Relaxed structures: Pm-3m AuZn(111) on Fd-3m LiGa(111)

1 cell of AuZn(111) on 1 of LiGa(111), with [01-1] along [10-1]; the film is strained by −2.2% and −2.2% in the plane and +2.6% along its normal. The learned potential PET-MAD placed the film on the substrate, for up to three pairs of terminations. DFT then relaxed up to 6 Å on each side of the interface, with the rest of the substrate held and the rest of the film rigid, and the same atoms of each slab alone.

The interface (7 Au, 8 Ga, 8 Li and 7 Zn atoms), relaxed in r2SCAN+rVV10:
30
Lattice="4.341 0 0 -2.1705 3.7594 0 0 0 40.32" pbc="T T F"
Li 4.338 0.001 6.799
Ga 2.169 1.25 7.842
Ga 0 2.504 8.555
Li 2.168 3.758 9.533
Li 2.166 1.25 10.486
Ga -0.001 2.504 11.364
Ga 0 0 12.251
Li 2.171 1.253 13.137
Li 0 2.506 14.023
Ga 0 0 14.909
Ga 2.201 1.236 15.799
Li 0.013 2.5 16.689
Li 4.338 0.003 17.73
Ga 2.148 1.268 18.523
Ga 0.02 2.497 19.293
Li 0.005 0 20.673
Au -0.008 2.515 21.824
Zn 2.17 1.257 22.539
Au 0.007 0 23.512
Zn -0.007 2.517 24.551
Au 2.155 1.27 25.416
Zn 4.322 0.019 26.323
Au -0.022 2.528 27.286
Zn 2.148 1.274 28.216
Au 4.32 0.018 29.161
Zn -0.021 2.526 30.104
Au 2.151 1.271 30.886
Zn 4.32 0.019 32.093
Au -0.021 2.525 32.966
Zn 2.149 1.271 33.593

The strained slab of Pm-3m AuZn(111) alone (7 Au and 7 Zn atoms), relaxed in r2SCAN+rVV10:
14
Lattice="4.341 0 0 -2.1705 3.7594 0 0 0 25.6" pbc="T T F"
Au 0.005 2.5 7.018
Zn 2.183 1.243 7.403
Au -2.147 3.744 8.48
Zn 0.002 2.508 9.628
Au 2.159 1.265 10.383
Zn 4.32 0.019 11.321
Au -0.008 2.521 12.283
Zn 2.162 1.268 13.213
Au -0.007 0.012 14.158
Zn -0.007 2.519 15.102
Au 2.165 1.264 15.883
Zn -0.007 0.012 17.091
Au -0.007 2.518 17.963
Zn 2.163 1.264 18.59

The interface (7 Au, 8 Ga, 8 Li and 7 Zn atoms), relaxed in r2SCAN+rVV10:
30
Lattice="4.341 0 0 -2.1705 3.7594 0 0 0 40.32" pbc="T T F"
Li 4.338 0.001 6.879
Ga 2.169 1.25 7.922
Ga 0 2.504 8.636
Li 2.168 3.758 9.613
Li 2.166 1.25 10.566
Ga -0.001 2.504 11.445
Ga 0 0 12.332
Li 2.171 1.253 13.218
Li 0 2.506 14.104
Ga 0 0 14.99
Ga 2.197 1.238 15.882
Li 0.003 2.504 16.762
Li 4.324 0.01 17.809
Ga 2.131 1.275 18.607
Ga -0.011 2.512 19.366
Li 4.335 0.002 20.7
Zn -0.019 2.515 21.868
Au 2.151 1.262 22.588
Zn 4.326 0.005 23.526
Au -0.027 2.518 24.611
Zn 2.15 1.261 25.449
Au -2.16 3.749 26.333
Zn 0.015 2.493 27.313
Au 2.186 1.24 28.243
Zn -2.156 3.746 29.198
Au 0.015 2.491 30.136
Zn 2.186 1.237 30.913
Au -2.152 3.742 32.049
Zn 0.018 2.49 33.095
Au 2.19 1.236 33.521

The strained slab of Pm-3m AuZn(111) alone (7 Au and 7 Zn atoms), relaxed in r2SCAN+rVV10:
14
Lattice="4.341 0 0 -2.1705 3.7594 0 0 0 25.6" pbc="T T F"
Zn -0.028 2.514 7.002
Au 2.137 1.264 7.605
Zn 4.308 0.012 8.553
Au -0.048 2.529 9.716
Zn 2.124 1.276 10.481
Au 4.328 0.004 11.443
Zn -0.026 2.519 12.382
Au 2.145 1.266 13.313
Zn 4.314 0.012 14.268
Au -0.025 2.516 15.206
Zn 2.145 1.262 15.982
Au 4.319 0.008 17.119
Zn -0.023 2.515 18.165
Au 2.149 1.262 18.591
